Relaxed structures from a DFT study of the reaction SiH3CH3(g) → SiH2CH3* + H* (dissociative adsorption) at the two atoms of one dimer (bare Ge and bare Ge) on otherwise Cl-covered Ge(001)-2×1

They can include metastable forms and reference structures, such as a clean host or a free molecule. Learned potentials proposed many of the starting structures, and made any amorphous part.

A slab (CCl14Ge112H38Si), relaxed in r2SCAN+rVV10 with the first 64 atoms held:
166
Lattice="16.001 0 0 0 16.001 0 0 0 27.5" pbc="T T F"
H 2 0.829 6
H 6 0.829 6
H 10.001 0.829 6
H 14.001 0.829 6
H 2 3.171 6
H 6 3.171 6
H 10.001 3.171 6
H 14.001 3.171 6
H 2 4.829 6
H 6 4.829 6
H 10.001 4.829 6
H 14.001 4.829 6
H 2 7.171 6
H 6 7.171 6
H 10.001 7.171 6
H 14.001 7.171 6
H 2 8.83 6
H 6 8.83 6
H 10.001 8.83 6
H 14.001 8.83 6
H 2 11.172 6
H 6 11.172 6
H 10.001 11.172 6
H 14.001 11.172 6
H 2 12.83 6
H 6 12.83 6
H 10.001 12.83 6
H 14.001 12.83 6
H 2 15.172 6
H 6 15.172 6
H 10.001 15.172 6
H 14.001 15.172 6
Ge 2 2 7
Ge 6 2 7
Ge 10.001 2 7
Ge 14.001 2 7
Ge 2 6 7
Ge 6 6 7
Ge 10.001 6 7
Ge 14.001 6 7
Ge 2 10.001 7
Ge 6 10.001 7
Ge 10.001 10.001 7
Ge 14.001 10.001 7
Ge 2 14.001 7
Ge 6 14.001 7
Ge 10.001 14.001 7
Ge 14.001 14.001 7
Ge 0 2 8.414
Ge 4 2 8.414
Ge 8.001 2 8.414
Ge 12.001 2 8.414
Ge 0 6 8.414
Ge 4 6 8.414
Ge 8.001 6 8.414
Ge 12.001 6 8.414
Ge 0 10.001 8.414
Ge 4 10.001 8.414
Ge 8.001 10.001 8.414
Ge 12.001 10.001 8.414
Ge 0 14.001 8.414
Ge 4 14.001 8.414
Ge 8.001 14.001 8.414
Ge 12.001 14.001 8.414
Ge 4.03 0 9.826
Ge 7.977 0 9.826
Ge 12.024 0 9.827
Ge 15.972 0 9.823
Ge 4.03 4 9.824
Ge 7.979 4.001 9.826
Ge 12.026 3.997 9.821
Ge 15.964 4.003 9.827
Ge 4.024 8 9.818
Ge 7.98 8.001 9.815
Ge 12.036 8 9.816
Ge 15.966 8.001 9.82
Ge 4.03 12 9.823
Ge 7.98 12 9.826
Ge 12.028 12.004 9.82
Ge 15.964 11.999 9.827
Ge 10.007 7.999 11.142
Ge 2 0 11.16
Ge 9.999 0 11.174
Ge 1.999 3.998 11.155
Ge 10.007 4.001 11.167
Ge 1.996 8 11.15
Ge 1.999 12.004 11.155
Ge 10.008 12.001 11.166
Ge 6.004 0 11.314
Ge 14 0 11.311
Ge 6.004 4.001 11.311
Ge 13.989 4.01 11.319
Ge 6.001 8 11.29
Ge 14.003 8 11.313
Ge 6.005 12 11.311
Ge 13.99 11.991 11.318
Ge 1.999 2.001 12.538
Ge 10.001 2.003 12.549
Ge 1.993 6.002 12.529
Ge 10.041 6.011 12.524
Ge 1.993 10 12.528
Ge 10.045 9.99 12.52
Ge 1.999 14 12.538
Ge 10.001 13.997 12.549
Ge 6.01 2.002 12.772
Ge 13.991 2.002 12.764
Ge 6.016 6.014 12.755
Ge 13.942 6.009 12.78
Ge 6.016 9.987 12.753
Ge 13.943 9.992 12.78
Ge 6.01 13.999 12.771
Ge 13.991 13.999 12.764
Ge 0.061 5.986 14.049
Ge 8.12 6.03 14.042
Ge 0.062 10.015 14.049
Ge 8.123 9.972 14.034
Ge 0.082 1.999 14.076
Ge 3.915 1.998 14.077
Ge 8.091 2.011 14.102
Ge 11.913 2.016 14.094
Ge 3.917 5.992 14.067
Ge 11.88 6.175 14.144
Ge 11.881 9.827 14.143
Ge 3.918 10.009 14.066
Ge 0.083 14.001 14.076
Ge 3.915 14.003 14.077
Ge 8.09 13.991 14.102
Ge 11.913 13.987 14.094
Ge 8.975 8.003 15.226
Ge 0.736 -0.001 15.331
Ge 3.256 0 15.334
Ge 8.748 0 15.344
Ge 11.272 0.001 15.341
Ge 0.731 4.004 15.328
Ge 3.253 4 15.326
Ge 8.777 4.039 15.303
Ge 11.302 4.073 15.284
Ge 0.672 8 15.291
Ge 3.184 8.001 15.265
Ge 11.301 11.93 15.282
Ge 0.732 11.996 15.327
Ge 3.255 12.001 15.325
Ge 8.777 11.96 15.298
Ge 11.489 8.002 15.862
H 6.138 9.239 16.299
H 6.155 6.738 16.406
H 8.097 8.004 16.677
Si 6.461 8.021 17.066
Cl 4.015 4.049 17.347
Cl 11.979 4.061 17.34
Cl 8.037 4.169 17.342
Cl 15.971 8 17.331
Cl 8.029 11.815 17.335
Cl 11.979 11.94 17.338
Cl 4.017 11.954 17.347
Cl 0.003 -0.001 17.355
Cl 3.994 0 17.357
Cl 11.998 0.001 17.368
Cl 0.009 4.015 17.356
Cl 3.799 8.006 17.413
Cl 0.011 11.984 17.356
Cl 8.015 15.999 17.371
C 6.765 8.114 18.888
H 7.471 8.919 19.095
H 7.192 7.173 19.237
H 5.843 8.31 19.434

A slab (CCl14Ge112H38Si), relaxed in r2SCAN+rVV10 with the first 64 atoms held:
166
Lattice="16.001 0 0 0 16.001 0 0 0 27.5" pbc="T T F"
H 2 0.829 6
H 6 0.829 6
H 10.001 0.829 6
H 14.001 0.829 6
H 2 3.171 6
H 6 3.171 6
H 10.001 3.171 6
H 14.001 3.171 6
H 2 4.829 6
H 6 4.829 6
H 10.001 4.829 6
H 14.001 4.829 6
H 2 7.171 6
H 6 7.171 6
H 10.001 7.171 6
H 14.001 7.171 6
H 2 8.83 6
H 6 8.83 6
H 10.001 8.83 6
H 14.001 8.83 6
H 2 11.172 6
H 6 11.172 6
H 10.001 11.172 6
H 14.001 11.172 6
H 2 12.83 6
H 6 12.83 6
H 10.001 12.83 6
H 14.001 12.83 6
H 2 15.172 6
H 6 15.172 6
H 10.001 15.172 6
H 14.001 15.172 6
Ge 2 2 7
Ge 6 2 7
Ge 10.001 2 7
Ge 14.001 2 7
Ge 2 6 7
Ge 6 6 7
Ge 10.001 6 7
Ge 14.001 6 7
Ge 2 10.001 7
Ge 6 10.001 7
Ge 10.001 10.001 7
Ge 14.001 10.001 7
Ge 2 14.001 7
Ge 6 14.001 7
Ge 10.001 14.001 7
Ge 14.001 14.001 7
Ge 0 2 8.414
Ge 4 2 8.414
Ge 8.001 2 8.414
Ge 12.001 2 8.414
Ge 0 6 8.414
Ge 4 6 8.414
Ge 8.001 6 8.414
Ge 12.001 6 8.414
Ge 0 10.001 8.414
Ge 4 10.001 8.414
Ge 8.001 10.001 8.414
Ge 12.001 10.001 8.414
Ge 0 14.001 8.414
Ge 4 14.001 8.414
Ge 8.001 14.001 8.414
Ge 12.001 14.001 8.414
Ge 4.03 0 9.824
Ge 7.978 0 9.825
Ge 12.029 -0.001 9.823
Ge 15.974 0 9.822
Ge 4.028 4.001 9.823
Ge 7.978 4.001 9.825
Ge 12.028 4 9.824
Ge 15.965 4.002 9.827
Ge 4.023 8 9.819
Ge 7.976 8.001 9.816
Ge 12.033 8 9.821
Ge 15.968 8.001 9.82
Ge 4.027 12 9.823
Ge 7.978 12.001 9.825
Ge 12.027 12.001 9.824
Ge 15.964 11.999 9.826
Ge 10.001 7.999 11.147
Ge 2.001 0.001 11.159
Ge 1.997 4 11.157
Ge 10.004 4.001 11.169
Ge 1.995 8.002 11.154
Ge 1.996 12.004 11.155
Ge 10.003 11.998 11.169
Ge 10.005 15.999 11.167
Ge 6.004 -0.001 11.31
Ge 14.003 0 11.309
Ge 6.004 4 11.309
Ge 13.992 4.013 11.322
Ge 6 8 11.294
Ge 14.004 8.001 11.313
Ge 6.004 12.002 11.308
Ge 13.992 11.988 11.322
Ge 2.001 2.002 12.536
Ge 10.01 1.999 12.544
Ge 1.993 6.002 12.53
Ge 10.03 6.011 12.535
Ge 1.991 10.003 12.528
Ge 10.031 9.986 12.534
Ge 2 14.001 12.535
Ge 10.006 13.998 12.546
Ge 6.004 2.001 12.766
Ge 13.999 2.001 12.763
Ge 6.002 6.01 12.756
Ge 13.958 6.014 12.786
Ge 6.002 9.992 12.754
Ge 13.957 9.988 12.785
Ge 6.005 14 12.768
Ge 13.997 14 12.763
Ge 0.088 2.002 14.077
Ge 3.914 2.001 14.078
Ge 8.093 1.998 14.083
Ge 11.921 2.01 14.094
Ge 0.074 6.001 14.066
Ge 3.91 6.002 14.067
Ge 8.097 6.01 14.063
Ge 11.885 6.169 14.137
Ge 11.884 9.834 14.137
Ge 0.073 10.002 14.065
Ge 3.909 10.005 14.063
Ge 8.097 9.99 14.059
Ge 0.087 14.001 14.076
Ge 3.913 14.002 14.077
Ge 8.091 13.995 14.091
Ge 11.919 13.988 14.093
Ge 9.004 8 15.178
Ge 0.739 0 15.33
Ge 3.259 0.001 15.332
Ge 11.272 -0.001 15.342
Ge 0.737 4.007 15.328
Ge 3.26 4.005 15.326
Ge 8.788 4.009 15.293
Ge 11.307 4.07 15.278
Ge 0.73 8.002 15.318
Ge 3.252 8.006 15.31
Ge 11.306 11.932 15.283
Ge 0.736 11.995 15.326
Ge 3.257 12 15.326
Ge 8.784 11.98 15.304
Ge 8.748 15.999 15.34
Ge 11.503 8.003 15.844
H 8.012 8.026 16.685
Cl 4.013 4.027 17.348
Cl 8.07 4.057 17.343
Cl 11.951 4.089 17.349
Cl 4.031 8.03 17.333
Cl 15.979 8.002 17.341
Cl 8.053 11.881 17.342
Cl 11.975 11.927 17.342
Cl 4.002 11.991 17.349
Cl 0.004 0 17.354
Cl 3.995 0.003 17.356
Cl 11.996 0.003 17.37
Cl 0.011 4.004 17.355
Cl 0.012 11.997 17.354
Cl 8.007 15.999 17.363
H 6.749 6.698 18.189
Si 7.759 7.771 18.221
H 9.8 6.427 18.548
H 7.201 9.076 18.632
H 10.097 8.143 18.903
C 9.377 7.328 18.994
H 9.219 7.133 20.058

A slab (CCl14Ge112H38Si), relaxed in r2SCAN+rVV10 with the first 64 atoms held:
166
Lattice="16.001 0 0 0 16.001 0 0 0 27.5" pbc="T T F"
H 2 0.829 6
H 6 0.829 6
H 10.001 0.829 6
H 14.001 0.829 6
H 2 3.171 6
H 6 3.171 6
H 10.001 3.171 6
H 14.001 3.171 6
H 2 4.829 6
H 6 4.829 6
H 10.001 4.829 6
H 14.001 4.829 6
H 2 7.171 6
H 6 7.171 6
H 10.001 7.171 6
H 14.001 7.171 6
H 2 8.83 6
H 6 8.83 6
H 10.001 8.83 6
H 14.001 8.83 6
H 2 11.172 6
H 6 11.172 6
H 10.001 11.172 6
H 14.001 11.172 6
H 2 12.83 6
H 6 12.83 6
H 10.001 12.83 6
H 14.001 12.83 6
H 2 15.172 6
H 6 15.172 6
H 10.001 15.172 6
H 14.001 15.172 6
Ge 2 2 7
Ge 6 2 7
Ge 10.001 2 7
Ge 14.001 2 7
Ge 2 6 7
Ge 6 6 7
Ge 10.001 6 7
Ge 14.001 6 7
Ge 2 10.001 7
Ge 6 10.001 7
Ge 10.001 10.001 7
Ge 14.001 10.001 7
Ge 2 14.001 7
Ge 6 14.001 7
Ge 10.001 14.001 7
Ge 14.001 14.001 7
Ge 0 2 8.414
Ge 4 2 8.414
Ge 8.001 2 8.414
Ge 12.001 2 8.414
Ge 0 6 8.414
Ge 4 6 8.414
Ge 8.001 6 8.414
Ge 12.001 6 8.414
Ge 0 10.001 8.414
Ge 4 10.001 8.414
Ge 8.001 10.001 8.414
Ge 12.001 10.001 8.414
Ge 0 14.001 8.414
Ge 4 14.001 8.414
Ge 8.001 14.001 8.414
Ge 12.001 14.001 8.414
Ge 4.03 0 9.823
Ge 7.978 0 9.824
Ge 12.033 -0.001 9.821
Ge 15.975 0 9.821
Ge 4.028 4.002 9.824
Ge 7.978 4.002 9.827
Ge 12.025 4.001 9.826
Ge 15.964 4.003 9.827
Ge 4.024 7.999 9.82
Ge 7.977 8 9.817
Ge 12.032 7.998 9.822
Ge 15.967 8.001 9.82
Ge 4.027 12.001 9.822
Ge 7.979 12 9.824
Ge 12.031 12.002 9.82
Ge 15.965 12 9.825
Ge 2.002 0.002 11.159
Ge 1.998 4.001 11.157
Ge 10.001 4.005 11.175
Ge 1.995 8.002 11.153
Ge 10 7.992 11.153
Ge 1.997 12.004 11.154
Ge 10.008 12 11.162
Ge 10.008 15.997 11.16
Ge 6.004 0 11.308
Ge 14.005 0 11.308
Ge 6.004 4.003 11.312
Ge 13.99 4.013 11.322
Ge 6.002 7.997 11.296
Ge 14.003 8 11.313
Ge 6.003 12.002 11.306
Ge 13.993 11.99 11.319
Ge 2.002 2.003 12.535
Ge 10.014 1.993 12.535
Ge 1.992 6.003 12.53
Ge 1.992 10.003 12.526
Ge 10.043 9.99 12.523
Ge 2.001 14.002 12.534
Ge 10.01 13.999 12.539
Ge 10.021 6.01 12.556
Ge 6 9.992 12.749
Ge 6.005 2 12.764
Ge 14 2 12.761
Ge 6.004 6.011 12.767
Ge 13.952 6.012 12.786
Ge 13.956 9.991 12.781
Ge 6.005 14 12.765
Ge 13.998 14 12.761
Ge 8.105 9.999 14.032
Ge 0.089 2.002 14.075
Ge 3.915 2.001 14.077
Ge 8.099 1.994 14.07
Ge 11.922 2.01 14.088
Ge 0.069 5.998 14.061
Ge 3.908 6.004 14.072
Ge 8.089 6.008 14.1
Ge 11.885 6.17 14.148
Ge 11.889 9.834 14.137
Ge 0.071 10.006 14.058
Ge 3.909 10.004 14.065
Ge 0.088 14.001 14.075
Ge 3.914 14.004 14.075
Ge 8.094 13.998 14.079
Ge 11.919 13.99 14.088
Ge 9.01 8.021 15.172
Ge 0.739 0.001 15.329
Ge 3.26 0.002 15.331
Ge 11.272 0 15.338
Ge 0.735 4.007 15.327
Ge 3.258 4.005 15.325
Ge 8.792 3.987 15.305
Ge 11.312 4.064 15.283
Ge 0.714 8.003 15.308
Ge 3.232 8.008 15.309
Ge 11.307 11.935 15.278
Ge 0.736 11.996 15.325
Ge 3.258 12.001 15.322
Ge 8.786 11.983 15.287
Ge 8.749 15.997 15.334
Ge 11.501 8.009 15.853
H 8.062 8.257 16.678
Cl 4.022 4.033 17.344
Cl 11.974 4.053 17.344
Cl 15.967 8.005 17.332
Cl 8.031 11.877 17.32
Cl 11.97 11.94 17.339
Cl 4.014 11.986 17.345
Cl 0.003 0.001 17.352
Cl 4 0.003 17.354
Cl 8.082 3.889 17.351
Cl 0.005 4.009 17.353
Cl 3.938 8.043 17.363
Cl 0.008 11.995 17.351
Cl 8.005 15.967 17.356
Cl 11.994 15.999 17.367
H 6.634 6.581 17.577
Si 7.668 7.533 18.022
H 8.924 6.868 18.425
H 6.302 9.475 18.668
C 7.098 8.893 19.133
H 7.92 9.56 19.392
H 6.706 8.448 20.052
